Relaxed structures from a DFT study of SiH3N(CH3)2 adsorbed on Co/Si-terminated CoSi(100) precovered with 1.3 iPr-amd per nm²

They can include metastable forms and reference structures, such as a clean host or a free molecule. Learned potentials proposed many of the starting structures, and made any amorphous part.

A slab (C18Co64H43N5Si65), relaxed in rev-vdW-DF2 with the first 64 atoms held:
195
Lattice="12.4992 0 0 0 12.4992 0 0 0 30" pbc="T T F"
Co 0 2.219 6
Co 6.25 2.219 6
Co 3.125 5.344 6
Co 9.374 5.344 6
Co 0 8.469 6
Co 6.25 8.469 6
Co 3.125 11.594 6
Co 9.374 11.594 6
Si 0.983 0 6.055
Si 7.232 0 6.055
Si 4.107 3.125 6.055
Si 10.357 3.125 6.055
Si 0.983 6.25 6.055
Si 7.232 6.25 6.055
Si 4.107 9.374 6.055
Si 10.357 9.374 6.055
Si 4.687 0.58 6.874
Si 10.937 0.58 6.874
Co 2.468 1.562 6.929
Co 8.718 1.562 6.929
Si 1.562 3.704 6.874
Si 7.812 3.704 6.874
Co 5.593 4.687 6.929
Co 11.842 4.687 6.929
Si 4.687 6.829 6.874
Si 10.937 6.829 6.874
Co 2.468 7.812 6.929
Co 8.718 7.812 6.929
Si 1.562 9.954 6.874
Si 7.812 9.954 6.874
Co 5.593 10.937 6.929
Co 11.842 10.937 6.929
Co 4.687 2.468 8.21
Co 10.937 2.468 8.21
Co 1.562 5.593 8.21
Co 7.812 5.593 8.21
Co 4.687 8.718 8.21
Co 10.937 8.718 8.21
Co 1.562 11.842 8.21
Co 7.812 11.842 8.21
Si 0.58 1.562 8.264
Si 6.829 1.562 8.264
Si 3.704 4.687 8.264
Si 9.954 4.687 8.264
Si 0.58 7.812 8.264
Si 6.829 7.812 8.264
Si 3.704 10.937 8.264
Si 9.954 10.937 8.264
Co 5.344 0 9.139
Co 11.594 0 9.139
Si 3.125 0.983 9.084
Si 9.374 0.983 9.084
Co 2.219 3.125 9.139
Co 8.469 3.125 9.139
Si 0 4.107 9.084
Si 6.25 4.107 9.084
Co 5.344 6.25 9.139
Co 11.594 6.25 9.139
Si 3.125 7.232 9.084
Si 9.374 7.232 9.084
Co 2.219 9.374 9.139
Co 8.469 9.374 9.139
Si 0 10.357 9.084
Si 6.25 10.357 9.084
Co 0.013 2.214 10.427
Co 6.261 2.223 10.427
Co 3.141 5.348 10.425
Co 9.387 5.337 10.421
Co 0.012 8.464 10.427
Co 6.261 8.473 10.427
Co 3.141 11.597 10.425
Co 9.387 11.587 10.421
Si 0.99 0 10.495
Si 4.107 3.123 10.497
Si 10.358 3.122 10.491
Si 0.99 6.25 10.496
Si 7.231 6.245 10.484
Si 4.107 9.372 10.497
Si 10.358 9.372 10.492
Si 7.231 12.495 10.484
Si 4.704 0.564 11.333
Si 10.941 0.568 11.3
Co 2.494 1.525 11.335
Co 8.734 1.523 11.303
Si 1.572 3.708 11.286
Si 7.825 3.686 11.297
Co 5.593 4.69 11.343
Co 11.861 4.666 11.303
Si 4.703 6.814 11.333
Si 10.94 6.818 11.3
Co 2.493 7.775 11.335
Co 8.734 7.772 11.303
Si 7.825 9.935 11.298
Si 1.571 9.958 11.286
Co 5.594 10.938 11.343
Co 11.861 10.915 11.304
Co 4.702 2.466 12.606
Co 10.977 2.491 12.61
Co 1.628 5.635 12.621
Co 7.858 5.591 12.593
Co 4.702 8.715 12.606
Co 10.978 8.74 12.611
Co 7.858 11.84 12.593
Co 1.627 11.884 12.62
Si 6.835 1.514 12.805
Si 0.603 1.553 12.798
Si 0.603 7.802 12.8
Si 6.834 7.763 12.805
Si 3.739 4.69 12.861
Si 9.98 4.661 12.855
Si 3.74 10.938 12.86
Si 9.98 10.91 12.854
Co 8.455 3.046 13.4
Co 2.213 3.102 13.352
Si 0.102 4.079 13.443
Co 11.587 6.199 13.405
Co 8.455 9.295 13.4
Co 2.213 9.352 13.352
Si 0.103 10.329 13.447
Co 11.587 12.449 13.405
Si 9.472 0.93 13.462
Si 6.334 4.005 13.451
Si 9.472 7.179 13.462
Si 6.333 10.253 13.451
Si 3.247 0.929 13.623
Co 5.374 6.141 13.564
Si 3.249 7.182 13.63
Co 5.375 12.389 13.562
H 1.134 1.208 15.23
H 1.143 7.511 15.24
H 7.321 5.971 15.297
H 7.319 12.206 15.301
N 5.348 0.204 15.472
N 3.121 0.837 15.453
N 5.344 6.44 15.476
N 3.119 7.085 15.459
C 4.283 0.629 16.135
C 1.816 1.132 16.095
H 7.294 2.028 16.086
H 1.156 5.31 16.145
C 6.659 6.201 16.144
C 4.275 6.85 16.143
C 1.812 7.365 16.106
H 7.263 8.282 16.104
C 6.659 12.455 16.144
H 2.251 3.256 16.16
H 2.287 9.473 16.337
H 1.233 11.561 16.288
H 6.149 4.118 16.476
H 6.144 10.376 16.476
C 7.319 1.18 16.788
C 1.736 2.5 16.778
C 1.225 6.159 16.839
C 7.297 7.429 16.8
H 0.68 2.804 16.863
C 1.736 8.687 16.879
H 0.681 9.001 16.942
C 1.249 12.467 16.91
H 8.379 0.945 16.977
C 6.668 4.933 17.006
H 8.359 7.208 16.994
C 6.64 11.197 17.018
H 0.209 0.202 17.189
H 7.709 4.612 17.171
H 0.207 6.396 17.185
H 7.674 10.883 17.23
C 4.334 0.982 17.601
C 4.312 7.149 17.622
H 6.873 1.498 17.74
H 4.528 2.062 17.705
H 1.804 5.836 17.717
H 2.173 2.522 17.786
H 6.841 7.731 17.752
H 4.466 8.23 17.773
H 1.802 12.244 17.835
H 2.127 8.628 17.904
H 6.195 5.053 17.993
H 6.125 11.327 17.982
H 5.123 0.445 18.126
H 3.387 0.768 18.101
H 5.12 6.619 18.126
H 3.372 6.878 18.108
H 10.103 3.782 18.528
H 9.842 6.209 18.909
Si 10.279 4.907 19.494
H 12.34 2.981 19.602
H 1.294 3.996 19.751
N 11.965 5.04 19.847
C 0.261 3.855 20.119
H 1.043 6.412 20.097
H 11.911 7.122 20.155
C 0.008 6.246 20.446
H 9.393 4.628 20.678
H 0.322 3.62 21.201
H 0.036 6.199 21.554

A slab (C18Co64H43N5Si65), relaxed in rev-vdW-DF2 with the first 64 atoms held:
195
Lattice="12.4992 0 0 0 12.4992 0 0 0 30" pbc="T T F"
Co 0 2.219 6
Co 6.25 2.219 6
Co 3.125 5.344 6
Co 9.374 5.344 6
Co 0 8.469 6
Co 6.25 8.469 6
Co 3.125 11.594 6
Co 9.374 11.594 6
Si 0.983 0 6.055
Si 7.232 0 6.055
Si 4.107 3.125 6.055
Si 10.357 3.125 6.055
Si 0.983 6.25 6.055
Si 7.232 6.25 6.055
Si 4.107 9.374 6.055
Si 10.357 9.374 6.055
Si 4.687 0.58 6.874
Si 10.937 0.58 6.874
Co 2.468 1.562 6.929
Co 8.718 1.562 6.929
Si 1.562 3.704 6.874
Si 7.812 3.704 6.874
Co 5.593 4.687 6.929
Co 11.842 4.687 6.929
Si 4.687 6.829 6.874
Si 10.937 6.829 6.874
Co 2.468 7.812 6.929
Co 8.718 7.812 6.929
Si 1.562 9.954 6.874
Si 7.812 9.954 6.874
Co 5.593 10.937 6.929
Co 11.842 10.937 6.929
Co 4.687 2.468 8.21
Co 10.937 2.468 8.21
Co 1.562 5.593 8.21
Co 7.812 5.593 8.21
Co 4.687 8.718 8.21
Co 10.937 8.718 8.21
Co 1.562 11.842 8.21
Co 7.812 11.842 8.21
Si 0.58 1.562 8.264
Si 6.829 1.562 8.264
Si 3.704 4.687 8.264
Si 9.954 4.687 8.264
Si 0.58 7.812 8.264
Si 6.829 7.812 8.264
Si 3.704 10.937 8.264
Si 9.954 10.937 8.264
Co 5.344 0 9.139
Co 11.594 0 9.139
Si 3.125 0.983 9.084
Si 9.374 0.983 9.084
Co 2.219 3.125 9.139
Co 8.469 3.125 9.139
Si 0 4.107 9.084
Si 6.25 4.107 9.084
Co 5.344 6.25 9.139
Co 11.594 6.25 9.139
Si 3.125 7.232 9.084
Si 9.374 7.232 9.084
Co 2.219 9.374 9.139
Co 8.469 9.374 9.139
Si 0 10.357 9.084
Si 6.25 10.357 9.084
Co 0.012 2.215 10.427
Co 6.262 2.224 10.426
Co 3.14 5.349 10.425
Co 9.388 5.338 10.421
Co 0.012 8.464 10.427
Co 6.262 8.473 10.426
Co 3.141 11.598 10.424
Co 9.387 11.587 10.421
Si 0.99 0 10.495
Si 4.107 3.123 10.496
Si 10.359 3.123 10.492
Si 0.989 6.249 10.497
Si 7.231 6.246 10.483
Si 4.107 9.372 10.494
Si 10.358 9.372 10.492
Si 7.231 12.495 10.483
Si 4.704 0.564 11.332
Si 10.94 0.569 11.3
Co 2.493 1.525 11.334
Co 8.734 1.523 11.302
Si 1.572 3.708 11.287
Si 7.825 3.686 11.297
Co 5.593 4.69 11.343
Co 11.861 4.666 11.306
Si 4.703 6.814 11.332
Si 10.941 6.817 11.303
Co 2.492 7.774 11.336
Co 8.735 7.772 11.303
Si 7.825 9.935 11.298
Si 1.572 9.957 11.286
Co 5.594 10.939 11.342
Co 11.86 10.915 11.304
Co 4.702 2.465 12.604
Co 10.977 2.491 12.612
Co 1.626 5.634 12.623
Co 7.858 5.591 12.592
Co 4.702 8.716 12.603
Co 10.978 8.74 12.612
Co 7.859 11.84 12.592
Co 1.627 11.885 12.618
Si 6.835 1.514 12.804
Si 0.603 1.554 12.799
Si 0.603 7.802 12.802
Si 6.836 7.765 12.804
Si 3.739 4.69 12.863
Si 9.979 4.661 12.857
Si 3.74 10.939 12.857
Si 9.98 10.91 12.854
Co 8.454 3.046 13.401
Co 2.214 3.101 13.352
Si 6.332 4.006 13.45
Co 11.586 6.198 13.412
Co 8.454 9.296 13.401
Co 2.212 9.353 13.352
Si 0.102 10.33 13.446
Co 11.588 12.449 13.405
Si 9.472 0.929 13.462
Si 0.101 4.079 13.451
Si 9.472 7.18 13.465
Si 6.333 10.253 13.45
Si 3.248 0.928 13.621
Co 5.373 6.144 13.559
Si 3.247 7.186 13.624
Co 5.376 12.389 13.56
H 1.136 1.191 15.224
H 1.13 7.463 15.248
H 7.308 5.937 15.297
H 7.317 12.195 15.297
N 3.123 0.827 15.449
N 5.35 0.2 15.47
N 5.345 6.455 15.468
N 3.125 7.107 15.452
C 4.283 0.621 16.134
C 1.816 1.111 16.09
H 7.306 2.018 16.077
C 6.648 6.182 16.141
C 4.283 6.885 16.134
C 1.817 7.364 16.106
H 7.269 8.259 16.138
C 6.659 12.449 16.141
H 2.254 3.234 16.182
H 1.208 5.299 16.195
H 2.209 9.493 16.256
H 1.23 11.54 16.26
H 6.051 4.122 16.452
H 6.129 10.375 16.48
C 7.327 1.171 16.781
C 1.728 2.473 16.784
H 0.671 2.776 16.849
C 7.323 7.386 16.806
C 1.711 8.703 16.843
C 1.289 6.156 16.879
H 8.391 7.157 16.948
H 0.648 8.976 16.937
C 1.253 12.437 16.894
H 8.385 0.929 16.97
C 6.599 4.909 16.994
C 6.637 11.192 17.017
H 0.216 0.169 17.184
H 7.621 4.541 17.168
H 7.67 10.868 17.22
H 0.286 6.377 17.276
H 11.064 4.384 17.386
C 4.331 0.974 17.6
C 4.342 7.233 17.601
H 6.885 1.495 17.733
H 4.502 2.059 17.701
H 1.92 5.855 17.728
H 4.556 8.31 17.707
H 2.147 2.484 17.8
H 9.717 5.449 17.847
H 6.912 7.665 17.786
H 1.813 12.201 17.81
H 2.143 8.695 17.853
H 6.122 5.044 17.976
H 6.133 11.328 17.985
H 5.134 0.455 18.122
H 3.391 0.74 18.103
H 5.124 6.681 18.121
H 3.394 7.036 18.104
C 10.444 4.725 18.239
H 9.885 3.845 18.62
H 0.388 4.029 18.975
N 11.275 5.346 19.259
H 10.013 7.63 19.285
C 12.29 4.457 19.798
Si 10.685 6.666 20.203
H 11.859 3.612 20.374
H 0.473 5.008 20.462
H 11.862 7.283 20.885
H 9.686 6.297 21.269
